Relaxed surfaces of HfTi4N6 (Cmcm)

Miller indices refer to the conventional cell with roughly a = 3.0 Å, b = 9.9 Å, c = 15.2 Å. A slab's termination, or an adsorbate's site, needn't be the most stable one. Unless it was free, the lattice is the bulk crystal's, which may come from another functional.

A (130) slab with H added as an adsorbate (1 H, 8 Hf, 48 N and 32 Ti atoms), relaxed in RPBE with the first 56 atoms held:
89
Lattice="6.6888 0 0 0 15.3582 0 0 0 24.1993" pbc="T T F"
N 5.979 3.84 6.261
Hf 3.87 3.84 6.624
N 1.967 2.522 6.803
N 1.967 5.157 6.803
Ti 6.582 2.128 7.024
Ti 6.582 5.551 7.024
N 4.647 1.415 7.16
N 4.647 6.264 7.16
N 0.636 0.058 7.512
Ti 2.627 0.848 7.46
Ti 2.627 6.831 7.46
N 0.636 7.621 7.512
Ti 5.332 8.265 7.857
N 3.339 8.829 7.873
N 3.339 14.208 7.873
Ti 5.332 14.772 7.857
Ti 1.428 9.603 8.221
Ti 1.428 13.435 8.221
N 6.037 10.068 8.281
N 6.037 12.97 8.281
N 2.193 11.519 8.475
Hf 1.748 3.84 8.649
N 3.94 3.84 8.613
Hf 4.409 11.519 8.657
N 6.627 2.544 8.972
N 6.627 5.136 8.972
Ti 4.625 2.043 9.196
Ti 4.625 5.636 9.196
N 2.635 1.356 9.358
N 2.635 6.324 9.358
Ti 0.664 0.688 9.605
Ti 0.664 6.991 9.605
N 5.34 0.02 9.733
N 5.34 7.659 9.733
Ti 3.352 8.349 9.954
Ti 3.352 14.688 9.954
N 1.403 9.063 10.084
N 1.403 13.974 10.084
Ti 6.103 9.723 10.356
Ti 6.103 13.314 10.356
N 4.068 10.224 10.457
N 4.068 12.813 10.457
N 1.922 3.84 10.822
Hf 2.265 11.519 10.761
Hf 6.435 3.84 10.938
N 0.089 11.519 10.877
N 4.632 2.545 11.243
N 4.632 5.134 11.243
Ti 2.597 2.044 11.343
Ti 2.597 5.635 11.343
N 0.608 1.384 11.616
N 0.608 6.295 11.616
Ti 5.348 0.67 11.745
Ti 5.348 7.009 11.745
N 3.36 7.699 11.966
N 3.36 15.338 11.966
Ti 1.339 8.356 12.081
Ti 1.332 14.688 12.086
N 6.055 9.021 12.331
N 6.055 13.975 12.358
Ti 4.072 9.689 12.475
Ti 4.075 13.3 12.538
N 2.037 10.234 12.741
N 2.067 12.829 12.746
Hf 4.289 3.83 13.036
Hf 0.23 11.583 13.067
N 6.511 3.851 13.221
N 4.733 11.5 13.177
N 2.647 2.413 13.409
N 2.663 5.283 13.42
Ti 0.616 1.896 13.486
Ti 0.611 5.705 13.47
Ti 3.414 0.6 13.836
N 5.36 1.177 13.824
N 5.355 6.529 13.844
Ti 3.388 7.086 13.837
N 1.384 7.737 14.205
Ti 6.076 8.431 14.198
N 1.362 15.312 14.199
Ti 6.026 14.508 14.25
N 4.015 14.083 14.488
N 4.086 9.104 14.602
Ti 1.991 9.667 14.602
Ti 2.044 13.404 14.621
N 0.091 10.161 14.929
N 0.11 12.865 14.909
Hf 4.774 11.093 15.123
N 2.763 11.524 15.669
H 2.132 11.466 16.476

A (130) slab with H added as an adsorbate (1 H, 8 Hf, 48 N and 32 Ti atoms), relaxed in RPBE with the first 56 atoms held:
89
Lattice="6.6888 0 0 0 15.3582 0 0 0 24.1993" pbc="T T F"
N 5.979 3.84 6.261
Hf 3.87 3.84 6.624
N 1.967 2.522 6.803
N 1.967 5.157 6.803
Ti 6.582 2.128 7.024
Ti 6.582 5.551 7.024
N 4.647 1.415 7.16
N 4.647 6.264 7.16
N 0.636 0.058 7.512
Ti 2.627 0.848 7.46
Ti 2.627 6.831 7.46
N 0.636 7.621 7.512
Ti 5.332 8.265 7.857
N 3.339 8.829 7.873
N 3.339 14.208 7.873
Ti 5.332 14.772 7.857
Ti 1.428 9.603 8.221
Ti 1.428 13.435 8.221
N 6.037 10.068 8.281
N 6.037 12.97 8.281
N 2.193 11.519 8.475
Hf 1.748 3.84 8.649
N 3.94 3.84 8.613
Hf 4.409 11.519 8.657
N 6.627 2.544 8.972
N 6.627 5.136 8.972
Ti 4.625 2.043 9.196
Ti 4.625 5.636 9.196
N 2.635 1.356 9.358
N 2.635 6.324 9.358
Ti 0.664 0.688 9.605
Ti 0.664 6.991 9.605
N 5.34 0.02 9.733
N 5.34 7.659 9.733
Ti 3.352 8.349 9.954
Ti 3.352 14.688 9.954
N 1.403 9.063 10.084
N 1.403 13.974 10.084
Ti 6.103 9.723 10.356
Ti 6.103 13.314 10.356
N 4.068 10.224 10.457
N 4.068 12.813 10.457
N 1.922 3.84 10.822
Hf 2.265 11.519 10.761
Hf 6.435 3.84 10.938
N 0.089 11.519 10.877
N 4.632 2.545 11.243
N 4.632 5.134 11.243
Ti 2.597 2.044 11.343
Ti 2.597 5.635 11.343
N 0.608 1.384 11.616
N 0.608 6.295 11.616
Ti 5.348 0.67 11.745
Ti 5.348 7.009 11.745
N 3.36 7.699 11.966
N 3.36 15.338 11.966
Ti 1.34 8.366 12.101
Ti 1.345 14.678 12.084
N 6.061 14.007 12.334
N 6.081 9.077 12.381
Ti 4.093 9.73 12.502
Ti 4.059 13.346 12.472
N 2.077 10.222 12.735
N 2.04 12.81 12.723
Hf 4.286 3.82 13.032
Hf 0.24 11.502 13.046
N 4.745 11.532 13.112
N 6.5 3.843 13.232
N 2.657 2.388 13.424
N 2.655 5.275 13.424
Ti 0.597 1.939 13.476
Ti 0.621 5.745 13.475
Ti 3.365 0.584 13.843
N 5.354 1.15 13.84
Ti 3.365 7.096 13.836
N 5.382 6.572 13.852
N 1.376 7.747 14.199
Ti 6.055 8.453 14.237
Ti 6.081 14.569 14.21
N 1.374 15.308 14.195
N 4.016 9.003 14.511
Ti 2.224 9.757 14.64
N 4.066 13.91 14.585
Ti 2.036 13.26 14.651
N 0.056 12.867 14.896
N 6.647 10.221 15.048
Hf 4.725 11.833 15.074
N 2.669 11.525 15.435
H 0.38 10.745 15.827

A (130) slab (8 Hf, 48 N and 32 Ti atoms), relaxed in RPBE with the first 56 atoms held:
88
Lattice="6.6888 0 0 0 15.3582 0 0 0 24.1993" pbc="T T F"
N 5.979 3.84 6.261
Hf 3.87 3.84 6.624
N 1.967 2.522 6.803
N 1.967 5.157 6.803
Ti 6.582 2.128 7.024
Ti 6.582 5.551 7.024
N 4.647 1.415 7.16
N 4.647 6.264 7.16
N 0.636 0.058 7.512
Ti 2.627 0.848 7.46
Ti 2.627 6.831 7.46
N 0.636 7.621 7.512
Ti 5.332 8.265 7.857
N 3.339 8.829 7.873
N 3.339 14.208 7.873
Ti 5.332 14.772 7.857
Ti 1.428 9.603 8.221
Ti 1.428 13.435 8.221
N 6.037 10.068 8.281
N 6.037 12.97 8.281
N 2.193 11.519 8.475
Hf 1.748 3.84 8.649
N 3.94 3.84 8.613
Hf 4.409 11.519 8.657
N 6.627 2.544 8.972
N 6.627 5.136 8.972
Ti 4.625 2.043 9.196
Ti 4.625 5.636 9.196
N 2.635 1.356 9.358
N 2.635 6.324 9.358
Ti 0.664 0.688 9.605
Ti 0.664 6.991 9.605
N 5.34 0.02 9.733
N 5.34 7.659 9.733
Ti 3.352 8.349 9.954
Ti 3.352 14.688 9.954
N 1.403 9.063 10.084
N 1.403 13.974 10.084
Ti 6.103 9.723 10.356
Ti 6.103 13.314 10.356
N 4.068 10.224 10.457
N 4.068 12.813 10.457
N 1.922 3.84 10.822
Hf 2.265 11.519 10.761
Hf 6.435 3.84 10.938
N 0.089 11.519 10.877
N 4.632 2.545 11.243
N 4.632 5.134 11.243
Ti 2.597 2.044 11.343
Ti 2.597 5.635 11.343
N 0.608 1.384 11.616
N 0.608 6.295 11.616
Ti 5.348 0.67 11.745
Ti 5.348 7.009 11.745
N 3.36 7.699 11.966
N 3.36 15.338 11.966
Ti 1.351 8.366 12.093
Ti 1.344 14.672 12.094
N 6.064 9.037 12.339
N 6.064 13.997 12.345
Ti 4.075 9.718 12.495
Ti 4.076 13.31 12.51
N 2.069 10.225 12.726
N 2.072 12.815 12.729
Hf 4.292 3.829 13.042
Hf 0.261 11.528 13.048
N 4.758 11.517 13.09
N 6.509 3.841 13.224
N 2.659 2.389 13.415
N 2.675 5.29 13.419
Ti 0.587 1.916 13.48
Ti 0.573 5.751 13.479
Ti 3.37 0.58 13.843
N 5.357 1.157 13.82
N 5.373 6.537 13.828
Ti 3.352 7.088 13.841
N 1.389 7.736 14.188
Ti 6.065 8.523 14.234
Ti 6.071 14.505 14.243
N 1.365 15.299 14.185
N 4.036 13.975 14.52
N 4.075 9.123 14.552
Ti 2.107 9.81 14.673
Ti 2.12 13.229 14.675
N 0.063 10.192 14.897
N 0.035 12.83 14.899
Hf 4.83 11.44 15.077
N 2.725 11.515 15.44

A (130) slab with OH added as an adsorbate (1 H, 8 Hf, 48 N, 1 O and 32 Ti atoms), relaxed in RPBE with the first 56 atoms held:
90
Lattice="6.6888 0 0 0 15.3582 0 0 0 24.1993" pbc="T T F"
N 5.979 3.84 6.261
Hf 3.87 3.84 6.624
N 1.967 2.522 6.803
N 1.967 5.157 6.803
Ti 6.582 2.128 7.024
Ti 6.582 5.551 7.024
N 4.647 1.415 7.16
N 4.647 6.264 7.16
N 0.636 0.058 7.512
Ti 2.627 0.848 7.46
Ti 2.627 6.831 7.46
N 0.636 7.621 7.512
Ti 5.332 8.265 7.857
N 3.339 8.829 7.873
N 3.339 14.208 7.873
Ti 5.332 14.772 7.857
Ti 1.428 9.603 8.221
Ti 1.428 13.435 8.221
N 6.037 10.068 8.281
N 6.037 12.97 8.281
N 2.193 11.519 8.475
Hf 1.748 3.84 8.649
N 3.94 3.84 8.613
Hf 4.409 11.519 8.657
N 6.627 2.544 8.972
N 6.627 5.136 8.972
Ti 4.625 2.043 9.196
Ti 4.625 5.636 9.196
N 2.635 1.356 9.358
N 2.635 6.324 9.358
Ti 0.664 0.688 9.605
Ti 0.664 6.991 9.605
N 5.34 0.02 9.733
N 5.34 7.659 9.733
Ti 3.352 8.349 9.954
Ti 3.352 14.688 9.954
N 1.403 9.063 10.084
N 1.403 13.974 10.084
Ti 6.103 9.723 10.356
Ti 6.103 13.314 10.356
N 4.068 10.224 10.457
N 4.068 12.813 10.457
N 1.922 3.84 10.822
Hf 2.265 11.519 10.761
Hf 6.435 3.84 10.938
N 0.089 11.519 10.877
N 4.632 2.545 11.243
N 4.632 5.134 11.243
Ti 2.597 2.044 11.343
Ti 2.597 5.635 11.343
N 0.608 1.384 11.616
N 0.608 6.295 11.616
Ti 5.348 0.67 11.745
Ti 5.348 7.009 11.745
N 3.36 7.699 11.966
N 3.36 15.338 11.966
Ti 1.348 8.368 12.093
Ti 1.358 14.666 12.088
N 6.062 9.025 12.342
N 6.062 14.018 12.33
Ti 4.109 13.252 12.523
Ti 4.108 9.796 12.554
N 2.077 10.216 12.722
N 2.076 12.819 12.712
Hf 4.296 3.856 13.043
Hf 0.231 11.505 13.091
N 4.77 11.523 13.114
N 6.514 3.838 13.218
N 2.686 2.386 13.413
N 2.661 5.287 13.404
Ti 0.572 1.931 13.476
Ti 0.586 5.763 13.477
Ti 3.351 0.591 13.84
N 5.38 1.152 13.815
N 5.362 6.507 13.803
Ti 3.373 7.108 13.842
N 1.358 7.723 14.168
Ti 6.078 14.533 14.233
N 1.395 15.321 14.173
Ti 6.08 8.532 14.254
N 4.029 9.001 14.5
N 4.091 13.929 14.57
Ti 2.122 9.814 14.673
Ti 2.107 13.235 14.662
N 0.082 10.191 14.87
N 0.104 12.879 14.86
Hf 4.84 11.731 15.337
N 2.696 11.535 15.368
O 5.15 11.668 17.296
H 5.976 11.593 17.791

A (130) slab with OH added as an adsorbate (1 H, 8 Hf, 48 N, 1 O and 32 Ti atoms), relaxed in RPBE with the first 56 atoms held:
90
Lattice="6.6888 0 0 0 15.3582 0 0 0 24.1993" pbc="T T F"
N 5.979 3.84 6.261
Hf 3.87 3.84 6.624
N 1.967 2.522 6.803
N 1.967 5.157 6.803
Ti 6.582 2.128 7.024
Ti 6.582 5.551 7.024
N 4.647 1.415 7.16
N 4.647 6.264 7.16
N 0.636 0.058 7.512
Ti 2.627 0.848 7.46
Ti 2.627 6.831 7.46
N 0.636 7.621 7.512
Ti 5.332 8.265 7.857
N 3.339 8.829 7.873
N 3.339 14.208 7.873
Ti 5.332 14.772 7.857
Ti 1.428 9.603 8.221
Ti 1.428 13.435 8.221
N 6.037 10.068 8.281
N 6.037 12.97 8.281
N 2.193 11.519 8.475
Hf 1.748 3.84 8.649
N 3.94 3.84 8.613
Hf 4.409 11.519 8.657
N 6.627 2.544 8.972
N 6.627 5.136 8.972
Ti 4.625 2.043 9.196
Ti 4.625 5.636 9.196
N 2.635 1.356 9.358
N 2.635 6.324 9.358
Ti 0.664 0.688 9.605
Ti 0.664 6.991 9.605
N 5.34 0.02 9.733
N 5.34 7.659 9.733
Ti 3.352 8.349 9.954
Ti 3.352 14.688 9.954
N 1.403 9.063 10.084
N 1.403 13.974 10.084
Ti 6.103 9.723 10.356
Ti 6.103 13.314 10.356
N 4.068 10.224 10.457
N 4.068 12.813 10.457
N 1.922 3.84 10.822
Hf 2.265 11.519 10.761
Hf 6.435 3.84 10.938
N 0.089 11.519 10.877
N 4.632 2.545 11.243
N 4.632 5.134 11.243
Ti 2.597 2.044 11.343
Ti 2.597 5.635 11.343
N 0.608 1.384 11.616
N 0.608 6.295 11.616
Ti 5.348 0.67 11.745
Ti 5.348 7.009 11.745
N 3.36 7.699 11.966
N 3.36 15.338 11.966
Ti 1.375 8.414 12.112
Ti 1.348 14.67 12.09
N 6.059 14.02 12.327
N 6.067 9.034 12.355
Ti 4.092 13.323 12.491
Ti 4.008 9.763 12.581
N 2.081 10.207 12.649
N 2.071 12.804 12.734
Hf 4.29 3.858 13.041
Hf 0.309 11.422 13.075
N 4.776 11.52 13.097
N 6.506 3.834 13.223
N 2.679 2.391 13.421
N 2.657 5.3 13.412
Ti 0.581 1.933 13.479
Ti 0.591 5.76 13.474
Ti 3.364 0.593 13.84
N 5.38 1.138 13.83
N 5.355 6.53 13.813
Ti 3.366 7.116 13.852
N 1.326 7.714 14.136
Ti 6.112 8.512 14.244
Ti 6.067 14.521 14.226
N 1.404 15.293 14.193
N 4.015 9.062 14.504
N 4.096 13.917 14.551
Ti 2.09 13.267 14.653
N 0.022 10.205 14.925
N 0.092 12.843 14.88
Hf 4.854 11.645 15.083
Ti 2.139 9.783 15.181
N 2.75 11.562 15.498
O 2.094 9.021 16.887
H 2.127 9.609 17.656

A (130) slab with O added as an adsorbate (8 Hf, 48 N, 1 O and 32 Ti atoms), relaxed in r2SCAN with the first 56 atoms held:
89
Lattice="6.6255 0 0 0 15.1678 0 0 0 24.1091" pbc="T T F"
N 5.92 3.792 6.266
Hf 3.833 3.792 6.611
N 1.95 2.489 6.804
N 1.95 5.095 6.804
Ti 6.529 2.098 7.013
Ti 6.529 5.486 7.013
N 4.606 1.394 7.157
N 4.606 6.19 7.157
Ti 2.608 0.827 7.442
Ti 2.608 6.757 7.442
N 0.632 0.055 7.501
N 0.632 7.529 7.501
Ti 5.284 8.164 7.833
Ti 5.284 14.588 7.833
N 3.312 8.728 7.864
N 3.312 14.024 7.864
Ti 1.402 9.493 8.197
Ti 1.402 13.258 8.197
N 5.981 9.947 8.269
N 5.981 12.805 8.269
N 2.164 11.376 8.464
Hf 1.737 3.792 8.623
N 3.905 3.792 8.58
Hf 4.359 11.376 8.628
N 6.571 2.509 8.943
N 6.571 5.074 8.943
Ti 4.583 2.021 9.166
Ti 4.583 5.563 9.166
N 2.616 1.335 9.326
N 2.616 6.249 9.326
Ti 0.663 0.678 9.574
Ti 0.663 6.906 9.574
N 5.291 0.02 9.697
N 5.291 7.563 9.697
Ti 3.319 8.251 9.914
Ti 3.319 14.501 9.914
N 1.389 8.955 10.045
N 1.389 13.797 10.045
Ti 6.046 9.603 10.319
Ti 6.046 13.148 10.319
N 4.026 10.095 10.417
N 4.026 12.656 10.417
Hf 2.237 11.376 10.719
N 1.909 3.792 10.77
N 0.087 11.376 10.839
Hf 6.384 3.792 10.89
N 4.595 2.511 11.192
N 4.595 5.072 11.192
Ti 2.576 2.019 11.29
Ti 2.576 5.565 11.29
N 0.607 1.371 11.564
N 0.607 6.213 11.564
Ti 5.302 0.667 11.695
Ti 5.302 6.917 11.695
N 3.331 7.604 11.912
N 3.331 15.147 11.912
Ti 1.389 8.234 12.047
Ti 1.332 14.483 12.037
N 6.005 8.874 12.271
N 6.003 13.829 12.283
Ti 4.011 9.522 12.461
Ti 4.054 13.109 12.476
N 2.039 10.073 12.666
N 2.054 12.65 12.665
Hf 4.247 3.812 12.998
N 4.707 11.347 13.022
Hf 0.251 11.37 12.996
N 6.461 3.779 13.13
N 2.638 2.349 13.318
N 2.632 5.194 13.29
Ti 0.582 1.928 13.408
Ti 0.637 5.66 13.415
N 5.312 1.136 13.721
N 5.387 6.445 13.693
Ti 3.334 0.567 13.78
N 1.349 7.649 14.083
N 1.351 15.097 14.098
Ti 6.04 8.338 14.153
Ti 6.028 14.326 14.177
Ti 3.362 6.837 14.325
N 3.988 13.821 14.408
N 4.05 9.033 14.464
Ti 2.043 9.643 14.601
Ti 2.096 13.046 14.602
N 0.069 10.039 14.785
N 0.041 12.654 14.787
Hf 4.755 11.168 14.994
N 2.688 11.355 15.332
O 3.393 6.336 15.887

A (130) slab with O added as an adsorbate (8 Hf, 48 N, 1 O and 32 Ti atoms), relaxed in r2SCAN with the first 56 atoms held:
89
Lattice="6.6255 0 0 0 15.1678 0 0 0 24.1091" pbc="T T F"
N 5.92 3.792 6.266
Hf 3.833 3.792 6.611
N 1.95 2.489 6.804
N 1.95 5.095 6.804
Ti 6.529 2.098 7.013
Ti 6.529 5.486 7.013
N 4.606 1.394 7.157
N 4.606 6.19 7.157
Ti 2.608 0.827 7.442
Ti 2.608 6.757 7.442
N 0.632 0.055 7.501
N 0.632 7.529 7.501
Ti 5.284 8.164 7.833
Ti 5.284 14.588 7.833
N 3.312 8.728 7.864
N 3.312 14.024 7.864
Ti 1.402 9.493 8.197
Ti 1.402 13.258 8.197
N 5.981 9.947 8.269
N 5.981 12.805 8.269
N 2.164 11.376 8.464
Hf 1.737 3.792 8.623
N 3.905 3.792 8.58
Hf 4.359 11.376 8.628
N 6.571 2.509 8.943
N 6.571 5.074 8.943
Ti 4.583 2.021 9.166
Ti 4.583 5.563 9.166
N 2.616 1.335 9.326
N 2.616 6.249 9.326
Ti 0.663 0.678 9.574
Ti 0.663 6.906 9.574
N 5.291 0.02 9.697
N 5.291 7.563 9.697
Ti 3.319 8.251 9.914
Ti 3.319 14.501 9.914
N 1.389 8.955 10.045
N 1.389 13.797 10.045
Ti 6.046 9.603 10.319
Ti 6.046 13.148 10.319
N 4.026 10.095 10.417
N 4.026 12.656 10.417
Hf 2.237 11.376 10.719
N 1.909 3.792 10.77
N 0.087 11.376 10.839
Hf 6.384 3.792 10.89
N 4.595 2.511 11.192
N 4.595 5.072 11.192
Ti 2.576 2.019 11.29
Ti 2.576 5.565 11.29
N 0.607 1.371 11.564
N 0.607 6.213 11.564
Ti 5.302 0.667 11.695
Ti 5.302 6.917 11.695
N 3.331 7.604 11.912
N 3.331 15.147 11.912
Ti 1.336 8.272 12.036
Ti 1.336 14.48 12.036
N 6.005 8.918 12.273
N 6.005 13.834 12.273
Ti 4.044 9.612 12.455
Ti 4.044 13.139 12.455
N 2.05 10.094 12.662
N 2.05 12.658 12.662
Hf 0.257 11.376 12.99
N 4.715 11.376 13.02
N 6.544 3.792 13.124
N 2.594 2.299 13.329
N 2.594 5.285 13.329
Ti 0.587 1.952 13.415
Ti 0.587 5.632 13.415
Hf 4.27 3.792 13.571
N 5.311 1.112 13.71
N 5.311 6.472 13.71
Ti 3.321 0.593 13.793
Ti 3.321 6.991 13.793
N 1.364 7.677 14.105
N 1.364 15.074 14.105
Ti 6.026 8.402 14.169
Ti 6.026 14.35 14.169
N 4.013 8.999 14.442
N 4.013 13.753 14.442
Ti 2.092 9.681 14.599
Ti 2.092 13.071 14.599
N 0.035 10.08 14.794
N 0.035 12.672 14.794
Hf 4.783 11.376 15
N 2.694 11.376 15.345
O 4.379 3.792 15.352

A (130) slab (8 Hf, 48 N and 32 Ti atoms), relaxed in r2SCAN with the first 56 atoms held:
88
Lattice="6.6255 0 0 0 15.1678 0 0 0 24.1091" pbc="T T F"
N 5.92 3.792 6.266
Hf 3.833 3.792 6.611
N 1.95 2.489 6.804
N 1.95 5.095 6.804
Ti 6.529 2.098 7.013
Ti 6.529 5.486 7.013
N 4.606 1.394 7.157
N 4.606 6.19 7.157
Ti 2.608 0.827 7.442
Ti 2.608 6.757 7.442
N 0.632 0.055 7.501
N 0.632 7.529 7.501
Ti 5.284 8.164 7.833
Ti 5.284 14.588 7.833
N 3.312 8.728 7.864
N 3.312 14.024 7.864
Ti 1.402 9.493 8.197
Ti 1.402 13.258 8.197
N 5.981 9.947 8.269
N 5.981 12.805 8.269
N 2.164 11.376 8.464
Hf 1.737 3.792 8.623
N 3.905 3.792 8.58
Hf 4.359 11.376 8.628
N 6.571 2.509 8.943
N 6.571 5.074 8.943
Ti 4.583 2.021 9.166
Ti 4.583 5.563 9.166
N 2.616 1.335 9.326
N 2.616 6.249 9.326
Ti 0.663 0.678 9.574
Ti 0.663 6.906 9.574
N 5.291 0.02 9.697
N 5.291 7.563 9.697
Ti 3.319 8.251 9.914
Ti 3.319 14.501 9.914
N 1.389 8.955 10.045
N 1.389 13.797 10.045
Ti 6.046 9.603 10.319
Ti 6.046 13.148 10.319
N 4.026 10.095 10.417
N 4.026 12.656 10.417
Hf 2.237 11.376 10.719
N 1.909 3.792 10.77
N 0.087 11.376 10.839
Hf 6.384 3.792 10.89
N 4.595 2.511 11.192
N 4.595 5.072 11.192
Ti 2.576 2.019 11.29
Ti 2.576 5.565 11.29
N 0.607 1.371 11.564
N 0.607 6.213 11.564
Ti 5.302 0.667 11.695
Ti 5.302 6.917 11.695
N 3.331 7.604 11.912
N 3.331 15.147 11.912
Ti 1.331 8.259 12.034
Ti 1.331 14.493 12.034
N 6.006 8.923 12.284
N 6.004 13.83 12.283
Ti 4.038 9.604 12.442
Ti 4.038 13.149 12.441
N 2.049 10.093 12.667
N 2.047 12.658 12.666
Hf 4.262 3.792 12.981
Hf 0.256 11.374 12.984
N 4.714 11.376 13.028
N 6.458 3.792 13.146
N 2.641 2.363 13.34
N 2.641 5.221 13.339
Ti 0.594 1.909 13.412
Ti 0.593 5.675 13.412
N 5.309 1.145 13.741
N 5.309 6.439 13.74
Ti 3.337 0.578 13.776
Ti 3.336 7.005 13.776
N 1.362 7.637 14.106
N 1.363 15.114 14.107
Ti 6.014 8.413 14.167
Ti 6.011 14.339 14.167
N 4.015 8.975 14.449
N 4.014 13.777 14.449
Ti 2.09 9.683 14.595
Ti 2.087 13.071 14.593
N 0.044 10.073 14.806
N 0.045 12.679 14.805
Hf 4.786 11.376 14.997
N 2.701 11.376 15.342

A (130) slab (8 Hf, 48 N and 32 Ti atoms), relaxed in HSE06+D4 with the first 56 atoms held:
88
Lattice="6.6255 0 0 0 15.1678 0 0 0 24.1091" pbc="T T F"
N 5.92 3.792 6.266
Hf 3.833 3.792 6.611
N 1.95 2.489 6.804
N 1.95 5.095 6.804
Ti 6.529 2.098 7.013
Ti 6.529 5.486 7.013
N 4.606 1.394 7.157
N 4.606 6.19 7.157
Ti 2.608 0.827 7.442
Ti 2.608 6.757 7.442
N 0.632 0.055 7.501
N 0.632 7.529 7.501
Ti 5.284 8.164 7.833
Ti 5.284 14.588 7.833
N 3.312 8.728 7.864
N 3.312 14.024 7.864
Ti 1.402 9.493 8.197
Ti 1.402 13.258 8.197
N 5.981 9.947 8.269
N 5.981 12.805 8.269
N 2.164 11.376 8.464
Hf 1.737 3.792 8.623
N 3.905 3.792 8.58
Hf 4.359 11.376 8.628
N 6.571 2.509 8.943
N 6.571 5.074 8.943
Ti 4.583 2.021 9.166
Ti 4.583 5.563 9.166
N 2.616 1.335 9.326
N 2.616 6.249 9.326
Ti 0.663 0.678 9.574
Ti 0.663 6.906 9.574
N 5.291 0.02 9.697
N 5.291 7.563 9.697
Ti 3.319 8.251 9.914
Ti 3.319 14.501 9.914
N 1.389 8.955 10.045
N 1.389 13.797 10.045
Ti 6.046 9.603 10.319
Ti 6.046 13.148 10.319
N 4.026 10.095 10.417
N 4.026 12.656 10.417
Hf 2.237 11.376 10.719
N 1.909 3.792 10.77
N 0.087 11.376 10.839
Hf 6.384 3.792 10.89
N 4.595 2.511 11.192
N 4.595 5.072 11.192
Ti 2.576 2.019 11.29
Ti 2.576 5.565 11.29
N 0.607 1.371 11.564
N 0.607 6.213 11.564
Ti 5.302 0.667 11.695
Ti 5.302 6.917 11.695
N 3.331 7.604 11.912
N 3.331 15.147 11.912
Ti 1.325 8.256 11.992
Ti 1.325 14.496 11.992
N 5.996 8.906 12.244
N 5.996 13.845 12.244
Ti 4.049 9.624 12.407
Ti 4.049 13.128 12.407
N 2.058 10.09 12.629
N 2.058 12.662 12.629
Hf 4.263 3.792 12.954
Hf 0.269 11.376 12.958
N 4.721 11.376 12.982
N 6.45 3.792 13.143
N 2.64 2.338 13.32
N 2.64 5.246 13.32
Ti 0.593 1.894 13.384
Ti 0.593 5.69 13.384
Ti 3.328 0.566 13.743
N 5.317 1.113 13.707
N 5.317 6.471 13.707
Ti 3.328 7.018 13.743
N 1.371 7.646 14.07
Ti 6.011 8.426 14.12
Ti 6.011 14.325 14.12
N 1.371 15.106 14.07
N 4.011 8.981 14.403
N 4.011 13.771 14.403
Ti 2.1 9.678 14.527
Ti 2.1 13.074 14.527
N 0.047 10.067 14.747
N 0.047 12.685 14.747
Hf 4.784 11.376 14.948
N 2.693 11.376 15.251

A (130) slab with O added as an adsorbate (8 Hf, 48 N, 1 O and 32 Ti atoms), relaxed in HSE06+D4 with the first 56 atoms held:
89
Lattice="6.6255 0 0 0 15.1678 0 0 0 24.1091" pbc="T T F"
N 5.92 3.792 6.266
Hf 3.833 3.792 6.611
N 1.95 2.489 6.804
N 1.95 5.095 6.804
Ti 6.529 2.098 7.013
Ti 6.529 5.486 7.013
N 4.606 1.394 7.157
N 4.606 6.19 7.157
Ti 2.608 0.827 7.442
Ti 2.608 6.757 7.442
N 0.632 0.055 7.501
N 0.632 7.529 7.501
Ti 5.284 8.164 7.833
Ti 5.284 14.588 7.833
N 3.312 8.728 7.864
N 3.312 14.024 7.864
Ti 1.402 9.493 8.197
Ti 1.402 13.258 8.197
N 5.981 9.947 8.269
N 5.981 12.805 8.269
N 2.164 11.376 8.464
Hf 1.737 3.792 8.623
N 3.905 3.792 8.58
Hf 4.359 11.376 8.628
N 6.571 2.509 8.943
N 6.571 5.074 8.943
Ti 4.583 2.021 9.166
Ti 4.583 5.563 9.166
N 2.616 1.335 9.326
N 2.616 6.249 9.326
Ti 0.663 0.678 9.574
Ti 0.663 6.906 9.574
N 5.291 0.02 9.697
N 5.291 7.563 9.697
Ti 3.319 8.251 9.914
Ti 3.319 14.501 9.914
N 1.389 8.955 10.045
N 1.389 13.797 10.045
Ti 6.046 9.603 10.319
Ti 6.046 13.148 10.319
N 4.026 10.095 10.417
N 4.026 12.656 10.417
Hf 2.237 11.376 10.719
N 1.909 3.792 10.77
N 0.087 11.376 10.839
Hf 6.384 3.792 10.89
N 4.595 2.511 11.192
N 4.595 5.072 11.192
Ti 2.576 2.019 11.29
Ti 2.576 5.565 11.29
N 0.607 1.371 11.564
N 0.607 6.213 11.564
Ti 5.302 0.667 11.695
Ti 5.302 6.917 11.695
N 3.331 7.604 11.912
N 3.331 15.147 11.912
Ti 1.381 8.224 11.992
Ti 1.325 14.487 11.993
N 5.994 8.855 12.231
N 5.996 13.849 12.242
Ti 4.009 9.524 12.42
Ti 4.07 13.086 12.444
N 2.048 10.068 12.628
N 2.067 12.656 12.625
Hf 4.244 3.813 12.973
N 4.713 11.346 12.973
Hf 0.26 11.373 12.973
N 6.453 3.775 13.124
N 2.636 2.323 13.297
N 2.627 5.204 13.271
Ti 0.582 1.922 13.377
Ti 0.648 5.675 13.383
Ti 3.321 0.548 13.749
N 5.321 1.104 13.68
N 5.401 6.475 13.653
N 1.346 7.66 14.054
Ti 6.054 8.34 14.103
Ti 6.041 14.318 14.131
N 1.358 15.089 14.066
Ti 3.361 6.852 14.274
N 4.048 9.049 14.412
N 3.98 13.817 14.358
Ti 2.038 9.631 14.529
Ti 2.112 13.047 14.537
N 0.073 10.032 14.719
N 0.046 12.664 14.725
Hf 4.738 11.145 14.941
N 2.672 11.351 15.242
O 3.409 6.371 15.826
